Relaxed surfaces of BaMgO2 (P3121)

Miller indices refer to the conventional cell with roughly a = 6.0 Å, c = 6.8 Å. A slab's termination, or an adsorbate's site, needn't be the most stable one. Unless it was free, the lattice is the bulk crystal's, which may come from another functional.

A (01-12) slab (9 Ba, 9 Mg and 18 O atoms), relaxed in r2SCAN:
36
Lattice="5.9013 0 0 0 12.2507 0 0 0 24.0022" pbc="T T F"
O 3.314 4.385 8.263
O 0.738 0.47 8.645
Ba 1.977 6.338 8.821
Mg 4.922 0.026 9.148
Ba 1.984 2.558 9.167
O 4.425 6.963 9.301
O 4.603 10.407 9.317
Ba 1.977 10.74 9.339
Mg 4.606 5.011 9.518
Mg 5.192 8.64 9.48
O 0.507 4.605 10.259
O 3.707 0.776 10.421
O 0.92 8.502 10.495
O 3.572 4.758 11.269
Mg 1.759 4.378 11.817
Ba 4.912 2.679 11.869
O 1.668 11.103 11.906
Mg 2.466 0.62 12.001
Ba 5.105 6.746 12.001
O 1.668 2.389 12.096
Ba 4.912 10.812 12.133
Mg 1.759 9.114 12.185
O 3.572 8.733 12.733
O 0.92 4.99 13.507
O 3.707 0.464 13.581
O 0.507 8.886 13.743
Mg 5.192 4.852 14.522
Mg 4.606 8.481 14.484
Ba 1.977 2.752 14.663
O 4.603 3.085 14.685
O 4.425 6.528 14.701
Ba 1.984 10.933 14.835
Mg 4.922 1.215 14.854
Ba 1.977 7.153 15.182
O 0.738 0.77 15.358
O 3.314 9.107 15.74

A (01-12) slab with F added as an adsorbate (9 Ba, 1 F, 9 Mg and 18 O atoms, net moment 1 μB), relaxed in r2SCAN with the first 22 atoms held:
37
Lattice="5.9013 0 0 0 12.2507 0 0 0 24.0022" pbc="T T F"
O 3.314 4.385 7.013
O 0.738 0.47 7.395
Ba 1.977 6.338 7.571
Mg 4.922 0.026 7.898
Ba 1.984 2.558 7.917
O 4.425 6.963 8.051
O 4.603 10.407 8.067
Ba 1.977 10.74 8.089
Mg 5.192 8.64 8.23
Mg 4.606 5.011 8.268
O 0.507 4.605 9.009
O 3.707 0.776 9.171
O 0.92 8.502 9.245
O 3.572 4.758 10.019
Ba 4.912 2.679 10.619
Mg 1.759 4.378 10.567
O 1.668 11.103 10.656
Mg 2.466 0.62 10.751
O 1.668 2.389 10.846
Ba 5.105 6.746 10.751
Mg 1.759 9.114 10.935
Ba 4.912 10.812 10.883
O 3.541 8.763 11.598
O 0.905 5.099 12.146
O 3.703 0.382 12.336
O 0.536 8.909 12.511
Mg 4.672 8.443 13.215
O 4.625 3.088 13.327
Mg 4.931 1.225 13.523
Ba 1.992 2.852 13.475
Mg 5.379 4.855 13.542
O 4.461 6.533 13.47
Ba 1.999 10.933 13.608
Ba 1.974 6.908 13.778
O 0.752 0.676 13.962
O 3.517 9.264 14.578
F 0.854 4.808 14.921
